Relaxed point defects in Y3AlO6 (Cmc21)

Each is one defect in a periodic cell, named by the atoms that it adds and removes. Nearby atoms may have rearranged, and its site needn't be the most stable one. Unless it was free, the lattice is the bulk crystal's, which may come from another functional.

One interstitial S atom (Al16O96SY48, charge -1, atomic moments summing to 0.8 μB), loosely relaxed in r2SCAN:
161
Lattice="8.8177 0 10.709 -8.8177 0 10.709 8.8177 -11.0506 0" pbc="T T T"
O 5.786 -8.16 1.334
O 1.354 -2.631 1.319
Y 4.415 -6.666 2.673
Y 0.021 -1.126 2.71
Y 6.143 -9.875 2.943
Y 1.704 -4.367 2.905
O 4.427 -8.682 4.042
O 7.496 -8.408 3.998
O 0.013 -3.166 4.033
O 3.054 -2.907 3.988
O 3.001 -5.702 4.133
O 5.813 -5.697 4.133
O -1.368 -0.145 4.173
O 1.437 -0.132 4.187
Y 4.407 -4.382 5.347
Y 8.892 -9.85 5.42
Y 1.705 -6.696 5.588
Y 7.099 -6.705 5.599
Y -2.685 -1.158 5.598
Y 2.734 -1.169 5.603
Al 4.405 -8.905 5.792
Al 0.017 -3.388 5.783
O 13.366 -10.522 6.409
O 8.769 -4.995 6.432
O 4.424 -10.549 6.462
O 0.01 -5.035 6.455
O 3.056 -8.162 6.667
O 5.739 -8.15 6.671
O 8.668 -7.865 6.733
O 1.373 -2.663 6.66
O -1.328 -2.629 6.661
O 7.44 -2.622 6.682
O 4.409 -2.363 6.731
O 7.435 -10.862 6.825
S 11.401 -8.328 6.76
O 2.999 -5.357 6.811
O 5.808 -5.346 6.819
O 10.272 -10.977 6.921
Y 4.413 -6.679 8.025
Y -0.013 -1.177 8.038
Y 2.73 -9.888 8.282
Y 6.128 -9.868 8.268
Y -1.686 -4.358 8.27
Y 1.704 -4.376 8.266
Y 7.123 -4.364 8.259
Y 11.582 -10.114 8.514
Al 0.02 -7.687 8.463
Al 8.847 -7.714 8.478
Al -4.409 -2.156 8.461
Al 4.415 -2.202 8.485
O 0.016 -6.035 9.126
O -4.407 -0.508 9.132
O 8.874 -6.059 9.151
O 4.408 -0.566 9.181
O 1.369 -8.433 9.343
O -3.058 -2.906 9.337
O 4.424 -8.696 9.387
O 13.255 -8.738 9.419
O 10.138 -8.527 9.43
O 7.476 -8.432 9.368
O -0.005 -3.18 9.371
O 8.792 -3.158 9.407
O 3.066 -2.936 9.369
O 5.769 -2.927 9.359
O -2.984 -5.711 9.471
O 3.006 -5.728 9.476
O 5.847 -5.724 9.488
O 11.828 -5.723 9.476
O -7.39 -0.18 9.511
O -1.43 -0.185 9.493
O 7.414 -0.186 9.518
O 1.369 -0.312 9.596
Y 0.013 -9.915 10.718
Y 8.807 -9.938 10.729
Y -4.403 -4.405 10.692
Y 4.429 -4.425 10.705
Y -1.691 -6.705 10.926
Y 1.711 -6.713 10.936
Y 10.537 -6.734 10.933
Y -2.724 -1.184 10.936
Y 7.136 -6.713 10.952
Y -6.096 -1.173 10.96
Y 2.726 -1.229 11.028
Y 6.124 -1.177 10.961
Al 4.429 -8.907 11.14
Al -0.036 -3.373 11.115
Al 13.262 -8.913 11.167
Al 8.816 -3.371 11.156
O 4.428 -10.566 11.789
O 13.247 -10.57 11.817
O -0.005 -5.017 11.779
O 8.821 -5.024 11.815
O 3.078 -8.159 12.01
O 5.784 -8.166 12.007
O 11.906 -8.167 12.034
O -0.006 -7.879 12.045
O -1.369 -2.642 12.017
O 1.31 -2.611 11.987
O 7.476 -2.622 12.041
O 8.831 -7.894 12.082
O 2.99 -5.357 12.123
O -4.409 -2.385 12.066
O 4.427 -2.385 12.09
O 1.428 -10.885 12.193
O 7.423 -10.93 12.163
O 10.257 -10.878 12.205
O 16.236 -10.881 12.192
O -2.989 -5.361 12.159
O 5.825 -5.373 12.177
O 11.814 -5.365 12.159
Y 4.399 -6.677 13.434
Y 0.007 -1.136 13.407
Y 1.693 -4.256 13.517
Y 2.732 -9.865 13.636
Y 6.146 -9.901 13.592
Y 11.548 -9.878 13.642
Y -1.704 -4.359 13.62
Y 7.128 -4.354 13.615
Al -0.003 -7.652 13.793
Al 8.834 -7.674 13.83
Al -4.406 -2.172 13.819
Al 4.437 -2.125 13.838
O -0.023 -5.982 14.436
O 8.841 -6.022 14.491
O -4.404 -0.537 14.483
O 4.459 -0.47 14.493
O 4.506 -8.833 14.606
O 1.382 -8.339 14.623
O 7.489 -8.424 14.705
O 10.189 -8.416 14.702
O 2.965 -5.478 14.707
O -0.003 -3.143 14.741
O -3.057 -2.909 14.703
O 5.777 -2.884 14.707
O 3.045 -2.807 14.678
O 5.869 -5.69 14.822
O -1.394 -0.173 14.858
O 1.426 -0.161 14.87
Y 8.83 -9.902 16.085
Y 1.66 -6.403 16.13
Y 4.419 -4.405 16.052
Y 7.127 -6.692 16.307
Y 2.717 -1.177 16.316
Y -2.713 -1.144 16.305
Al 4.584 -8.82 16.399
O 4.031 -7.067 16.355
Al -0.025 -3.337 16.498
O 5.949 -8.245 17.449
O 8.857 -7.879 17.42
O 1.313 -2.592 17.388
O 4.429 -2.34 17.417
O 7.45 -10.898 17.541
O 10.254 -10.865 17.544
O 5.868 -5.304 17.516
O 2.918 -5.115 17.514
Y 4.414 -6.619 18.651
Y 0.01 -1.139 18.747
Y 6.131 -9.877 18.968
Y 1.676 -4.347 19.029
O 7.502 -8.435 20.069
O 3.064 -2.897 20.067
